Relaxed crystal structures

RhTl (Pm-3m), relaxed in r2SCAN+rVV10:
{"group": "Pm-3m", "cell": {"a": 3.272}, "sites": [["Tl", "1a", 0, 0, 0], ["Rh", "1b", 0.5, 0.5, 0.5]]}

RhTl (P4/mmm), relaxed in r2SCAN+rVV10:
{"group": "P4/mmm", "cell": {"a": 3.196, "c": 3.423}, "sites": [["Rh", "1a", 0, 0, 0], ["Tl", "1d", 0.5, 0.5, 0.5]]}

Ti6Au3Tl (P-6m2), relaxed in r2SCAN+rVV10:
{"group": "P-6m2", "cell": {"a": 3.003, "c": 22.886}, "sites": [["Tl", "1a", 0, 0, 0], ["Ti", "2h", "1/3", "2/3", 0.1088], ["Ti", "2g", 0, 0, 0.2061], ["Ti", "2h", "1/3", "2/3", 0.3034], ["Au", "2g", 0, 0, 0.3968], ["Au", "1f", "2/3", "1/3", 0.5]]}

Ti4Au3TlC2 (P-6m2), relaxed in r2SCAN+rVV10:
{"group": "P-6m2", "cell": {"a": 3.112, "c": 18.038}, "sites": [["Tl", "1a", 0, 0, 0], ["Ti", "2h", "1/3", "2/3", 0.1343], ["C", "2i", "2/3", "1/3", 0.1956], ["Ti", "2g", 0, 0, 0.2589], ["Au", "2h", "1/3", "2/3", 0.375], ["Au", "1f", "2/3", "1/3", 0.5]]}

Pd2TlH (I-4m2), relaxed in r2SCAN+rVV10:
{"group": "I-4m2", "cell": {"a": 3.313, "c": 10.069}, "sites": [["Tl", "2a", 0, 0, 0], ["Pd", "4e", 0, 0, 0.3395], ["H", "2c", 0, 0.5, 0.25]]}

Nb3Au2TlC2 (P3m1), relaxed in r2SCAN+rVV10:
{"group": "P3m1", "cell": {"a": 3.184, "c": 14.025}, "sites": [["Tl", "1a", 0, 0, 0], ["Nb", "1b", "1/3", "2/3", 0.1767], ["C", "1c", "2/3", "1/3", 0.2566], ["Nb", "1a", 0, 0, 0.3522], ["C", "1b", "1/3", "2/3", 0.4467], ["Nb", "1c", "2/3", "1/3", 0.5274], ["Au", "1a", 0, 0, 0.6822], ["Au", "1b", "1/3", "2/3", 0.8366]]}

Nb4Au2TlCN (R3m), relaxed in r2SCAN:
{"group": "R3m", "cell": {"a": 3.208, "c": 47.909}, "sites": [["Tl", "3a", 0, 0, 0], ["Nb", "3a", 0, 0, 0.7176], ["C", "3a", 0, 0, 0.4089], ["Nb", "3a", 0, 0, 0.0997], ["Au", "3a", 0, 0, 0.8115], ["Au", "3a", 0, 0, 0.5249], ["Nb", "3a", 0, 0, 0.9029], ["N", "3a", 0, 0, 0.2586], ["Nb", "3a", 0, 0, 0.616]]}

IrTl (P4/mmm), relaxed in r2SCAN+rVV10:
{"group": "P4/mmm", "cell": {"a": 3.103, "c": 3.683}, "sites": [["Ir", "1a", 0, 0, 0], ["Tl", "1d", 0.5, 0.5, 0.5]]}

RhTl (P6/mmm), relaxed in r2SCAN+rVV10:
{"group": "P6/mmm", "cell": {"a": 5.62, "c": 4.481}, "sites": [["Rh", "3f", 0.5, 0, 0], ["Tl", "1a", 0, 0, 0], ["Tl", "2d", "1/3", "2/3", 0.5]]}
